Relaxed structures: C2/m MgMoO4(110) on P-4m2 AlGaAs2(100) [zincblende (110)]

2 cells of MgMoO4(110) on 4 of AlGaAs2(100), with [001] along [011]; the film is strained by +1.0% and −4.8% in the plane and +1.6% along its normal. The learned potential PET-MAD placed the film on the substrate, for up to three pairs of terminations. DFT then relaxed up to 6 Å on each side of the interface, with the rest of the substrate held and the rest of the film rigid, and the same atoms of each slab alone.

The strained slab of C2/m MgMoO4(110) alone (24 Mg, 24 Mo and 96 O atoms), relaxed in r2SCAN+rVV10:
144
Lattice="3.9959 5.6719 0 -11.9877 5.6719 0 0 0 32" pbc="T T F"
O -2.628 3.402 6.525
O -8.624 6.239 6.524
O -0.434 5.517 6.808
O -6.428 8.352 6.807
O 1.981 6.326 6.902
O -4.012 9.162 6.903
O -5.308 2.87 7.021
O -11.302 5.704 7.029
Mg -3.693 1.762 7.055
O 0.026 2.831 7.126
Mg -9.687 4.597 7.055
O -5.971 5.668 7.128
O -3.155 6.086 7.159
O -9.148 8.922 7.16
Mg 1.242 4.421 7.287
Mg -4.753 7.257 7.288
Mo -2.002 4.793 7.396
Mo -7.996 7.628 7.396
Mo -0.455 1.207 7.617
Mo -6.447 4.042 7.617
O -3.706 2.012 9.039
O -9.694 4.843 9.039
O -1.825 4.394 9.094
O -7.818 7.229 9.093
O 1.568 4.515 9.241
O -4.425 7.35 9.242
O -0.629 1.192 9.355
O -6.616 4.023 9.354
Mo -3.926 1.937 10.761
Mo -9.919 4.772 10.76
Mo 1.644 3.991 10.898
Mo -4.35 6.826 10.899
O -3.228 5.523 11.109
O -9.222 8.359 11.108
Mg -1.602 4.398 11.169
O -0.364 5.967 11.184
Mg -7.596 7.234 11.169
O -6.359 8.804 11.186
O -5.124 3.033 11.342
O 0.071 3.242 11.294
O -11.118 5.871 11.336
O -5.924 6.078 11.293
Mg -0.698 1.375 11.385
Mg -6.691 4.211 11.385
O -2.42 2.507 11.625
O -8.414 5.343 11.625
O 2.251 5.357 11.882
O -3.743 8.193 11.882
O -1.414 4.41 13.306
O -7.408 7.246 13.306
O -0.737 1.587 13.562
O -6.731 4.423 13.562
Mg -2.46 2.726 13.782
Mg -8.454 5.562 13.782
O 0.762 6.54 13.909
O -5.232 9.376 13.909
O 1.194 3.802 14.04
O -4.04 3.877 14
Mg 2.436 5.37 13.976
O -4.8 6.638 14.04
O -10.034 6.713 14
Mg -3.557 8.206 13.976
O -1.942 7.062 14.078
O -7.936 9.898 14.078
Mo -0.807 5.771 14.314
Mo -6.8 8.607 14.314
Mo 0.732 2.167 14.489
Mo -5.262 5.003 14.489
O -2.394 2.953 15.802
O -8.388 5.789 15.802
O -0.722 5.287 15.987
O 2.733 5.475 16.012
O -6.716 8.123 15.987
O -3.26 8.311 16.012
O 0.408 2.136 16.196
O -5.585 4.972 16.196
Mo -2.716 2.926 17.509
Mo -8.71 5.762 17.509
Mo 2.819 4.991 17.684
Mo -3.175 7.827 17.684
O -2.037 6.538 17.92
O -8.03 9.374 17.92
O -3.937 4.051 17.998
Mg -0.424 5.392 18.023
O -9.931 6.887 17.998
O 0.815 6.964 17.961
Mg -6.418 8.228 18.023
O -5.179 9.8 17.961
O 1.25 4.221 18.09
O -4.744 7.057 18.09
Mg 0.476 2.364 18.217
Mg -5.518 5.2 18.217
O -1.246 3.502 18.436
O -7.24 6.338 18.436
O -0.572 0.68 18.693
O -6.565 3.516 18.693
O -0.24 5.405 20.116
O -6.234 8.241 20.116
O 0.436 2.582 20.373
O -5.558 5.418 20.373
Mg -1.286 3.721 20.593
Mg -7.28 6.557 20.593
O -2.063 1.853 20.698
O -8.057 4.689 20.698
O -2.845 4.91 20.681
O -8.839 7.745 20.681
Mg -0.385 0.704 20.832
Mg -6.379 3.54 20.832
O 2.379 4.804 20.81
O -3.615 7.639 20.81
O -4.756 2.412 20.879
O -10.75 5.247 20.879
Mo 0.358 6.778 21.097
Mo -5.636 9.614 21.097
Mo 1.937 3.168 21.239
Mo -4.056 6.004 21.239
O -1.339 3.886 22.631
O -7.333 6.721 22.631
O 0.437 6.268 22.757
O -5.557 9.104 22.757
O -0.145 0.696 22.898
O -6.139 3.532 22.898
O 1.722 3.116 22.96
O -4.271 5.952 22.96
Mo -1.523 3.884 24.367
Mo -7.517 6.72 24.367
Mo 0.03 0.298 24.598
Mo -5.964 3.134 24.598
Mg 0.778 6.342 24.709
Mg -5.216 9.178 24.709
O -0.817 7.513 24.846
O -6.81 10.349 24.846
O -2.014 2.268 24.867
Mg 1.707 3.343 24.94
O -8.007 5.104 24.867
O -2.674 5.059 24.935
Mg -4.287 6.179 24.94
O -8.668 7.895 24.935
O 0.03 4.449 25.093
O -5.963 7.285 25.093
O 2.451 5.255 25.178
O -3.543 8.09 25.178
O 0.647 1.699 25.458
O -5.346 4.534 25.458

The interface (24 Al, 48 As, 24 Ga, 24 Mg, 24 Mo and 96 O atoms), relaxed in r2SCAN+rVV10:
240
Lattice="3.9959 5.6719 0 -11.9877 5.6719 0 0 0 57.6" pbc="T T F"
As -0.009 1.241 7.004
As -8.001 6.913 7.004
As -4.005 6.913 7.004
As -0.009 6.913 7.004
Al -2.006 2.427 7.661
Al -9.998 8.099 7.661
Al -6.002 8.099 7.661
Al -2.006 8.099 7.661
Ga 0 0.022 9.151
As -5.995 4.26 9.243
As -1.999 4.26 9.243
As 1.997 4.26 9.243
Ga -7.992 5.694 9.151
Ga -3.996 5.694 9.151
Ga 0 5.694 9.151
As -5.995 9.932 9.243
As -0.003 1.405 11.218
Al -2 2.828 11.243
As -7.995 7.076 11.218
As -3.999 7.076 11.218
As -0.003 7.076 11.218
Al -9.992 8.499 11.243
Al -5.996 8.499 11.243
Al -2 8.5 11.243
Ga 0 0 13.229
As -5.994 4.251 13.229
As -1.998 4.251 13.229
As 1.998 4.251 13.229
Ga -7.992 5.672 13.229
Ga -3.996 5.672 13.229
Ga 0 5.672 13.229
As -5.994 9.923 13.229
As 0 1.421 15.227
Al -5.994 2.836 15.227
Al -1.998 2.836 15.227
Al 1.998 2.836 15.227
As -7.992 7.093 15.227
As -3.996 7.093 15.227
As 0 7.093 15.227
Al -5.994 8.508 15.227
Ga 0 0 17.225
As -5.994 4.251 17.225
As -1.998 4.251 17.225
As 1.998 4.251 17.225
Ga -7.992 5.672 17.225
Ga -3.996 5.672 17.225
Ga 0 5.672 17.225
As -5.994 9.923 17.225
As 0 1.421 19.223
Al -5.994 2.836 19.223
Al -1.998 2.836 19.223
Al 1.998 2.836 19.223
As -7.992 7.093 19.223
As -3.996 7.093 19.223
As 0 7.093 19.223
Al -5.994 8.508 19.223
Ga 0 0 21.221
As -5.994 4.251 21.221
As -1.998 4.251 21.221
As 1.998 4.251 21.221
Ga -7.992 5.672 21.221
Ga -3.996 5.672 21.221
Ga 0 5.672 21.221
As -5.994 9.923 21.221
As 0 1.421 23.218
Al -5.994 2.836 23.218
Al -1.998 2.836 23.218
Al 1.998 2.836 23.218
As -7.992 7.093 23.218
As -3.996 7.093 23.218
As 0 7.093 23.218
Al -5.994 8.508 23.218
As -5.992 4.224 25.247
As 1.991 4.248 25.206
As -2.008 4.252 25.221
Ga -7.986 5.639 25.183
Ga -0.009 5.676 25.199
As -5.992 9.887 25.241
Ga -7.987 11.325 25.182
Ga -4.003 5.687 25.267
As -0.004 1.467 27.144
As -7.983 7.104 27.164
As 0.002 7.15 27.185
Al -9.975 8.518 27.219
Al -1.998 2.895 27.27
As -3.985 7.045 27.343
Al -5.958 8.477 27.275
Al -2.028 8.512 27.296
Ga 0.008 5.286 28.699
Ga -8.011 10.962 28.666
Ga -8.026 5.321 28.775
Ga -3.985 5.402 29.244
As 2.004 4.1 29.3
As -6.028 9.786 29.342
As -6.049 4.108 29.379
As -1.936 4.083 29.395
O -4.139 5.792 31.304
O -9.435 5.821 31.943
O -0.682 2.475 32.092
O -3.488 2.953 32.09
Mg -5.226 4.1 32.109
O 1.237 5.506 32.14
O -1.89 7.828 32.078
O -7.204 7.902 32.105
O -7.906 10.707 32.093
O -9.858 8.422 32.167
Mg 0.851 1.238 32.333
O -4.523 8.392 32.314
Mg -6.148 9.584 32.278
O -1.623 5.268 32.423
Mg -0.236 6.744 32.534
Mo -3.453 7.047 32.484
Mo -1.913 3.536 32.736
Mo 2.487 4.389 32.67
O -6.811 5.184 32.651
Mo -7.969 6.481 32.794
O -4.913 4.168 34.124
O -3.455 6.587 34.166
O 0.599 1.548 34.265
O -5.938 9.743 34.317
O 2.589 4.294 34.401
O 0.283 6.689 34.431
O -2.006 3.409 34.47
O -8.401 6.746 34.468
Mo -5.384 4.29 35.788
Mo 0.5 1.482 35.993
Mo -5.854 9.224 35.984
O -6.635 5.457 36.067
Mo 0.163 6.293 36.12
O -4.725 7.923 36.17
Mg -3.133 6.772 36.305
O -1.926 8.371 36.279
O -1.479 5.622 36.373
O -7.411 8.47 36.424
Mg -9.106 9.611 36.392
O -7.888 11.186 36.445
Mg -2.219 3.742 36.508
O 1.199 4.979 36.542
Mg -8.212 6.595 36.486
O -0.664 2.575 36.643
O -3.941 4.88 36.765
O -9.935 7.716 36.765
O -3.266 2.058 37.022
O -9.26 4.894 37.022
O -2.935 6.783 38.446
O -8.929 9.619 38.446
O -2.258 3.96 38.703
O -8.252 6.795 38.703
Mg -3.981 5.099 38.923
Mg -9.975 7.935 38.923
O -4.755 3.241 39.049
O -10.749 6.077 39.049
Mg -3.08 2.071 39.116
O 0.433 3.414 39.14
Mg -9.074 4.907 39.116
O -5.561 6.25 39.14
O -1.465 0.927 39.218
O -7.459 3.763 39.218
O -0.327 6.174 39.18
O -6.321 9.01 39.18
Mo 3.666 5.307 39.454
Mo -2.328 8.143 39.454
Mo -0.789 4.539 39.629
Mo -6.783 7.375 39.629
O -3.915 5.325 40.942
O -9.909 8.161 40.942
O -2.243 7.66 41.127
O -8.237 10.496 41.127
O -2.783 2.175 41.152
O -8.777 5.011 41.152
O -1.112 4.509 41.336
O -7.106 7.345 41.336
Mo -4.237 5.298 42.65
Mo -10.231 8.134 42.65
Mo -2.698 1.692 42.824
Mo -8.691 4.528 42.824
O 0.535 3.588 43.138
O -4.702 3.665 43.102
O 2.436 6.075 43.06
O -5.458 6.424 43.138
O -10.696 6.501 43.102
O -3.557 8.91 43.06
O -0.271 6.594 43.23
Mg -1.945 7.764 43.163
O -6.264 9.43 43.23
Mg -7.939 10.6 43.163
Mg -1.045 4.737 43.357
Mg -7.039 7.573 43.357
O -2.767 5.875 43.576
O -8.761 8.711 43.576
O -2.093 3.053 43.833
O -8.086 5.889 43.833
O -1.761 7.778 45.257
O -7.755 10.614 45.257
O -1.085 4.955 45.514
O -7.079 7.791 45.514
Mg -2.807 6.094 45.734
Mg -8.801 8.93 45.734
O -3.584 4.226 45.838
O 1.628 4.446 45.822
O -9.578 7.062 45.838
O -4.366 7.282 45.822
O -3.138 1.504 45.951
O -0.283 1.948 46.019
Mg -1.906 3.076 45.972
O -9.131 4.34 45.951
O -6.277 4.784 46.019
Mg -7.9 5.912 45.972
Mo -5.159 3.479 46.237
Mo -11.153 6.315 46.237
Mo 0.416 5.541 46.379
Mo -5.577 8.377 46.379
O -2.86 6.258 47.771
O -8.853 9.094 47.771
O -5.08 2.968 47.897
O -11.074 5.804 47.897
O -1.666 3.069 48.039
O -7.66 5.905 48.039
O 0.201 5.489 48.101
O -5.792 8.325 48.101
Mo -3.044 6.257 49.508
Mo -9.038 9.093 49.508
Mo -1.491 2.671 49.738
Mo -7.485 5.507 49.738
Mg -4.739 3.043 49.849
Mg -10.733 5.879 49.849
O -0.34 1.378 49.987
O -6.333 4.214 49.987
O -3.534 4.641 50.008
O -9.528 7.477 50.008
O 1.799 4.596 50.075
Mg 0.186 5.716 50.08
O -4.195 7.432 50.075
Mg -5.808 8.552 50.08
O -1.49 6.822 50.233
O -7.484 9.658 50.233
O -3.066 1.955 50.318
O -9.06 4.791 50.318
O -0.874 4.071 50.598
O -6.867 6.907 50.598
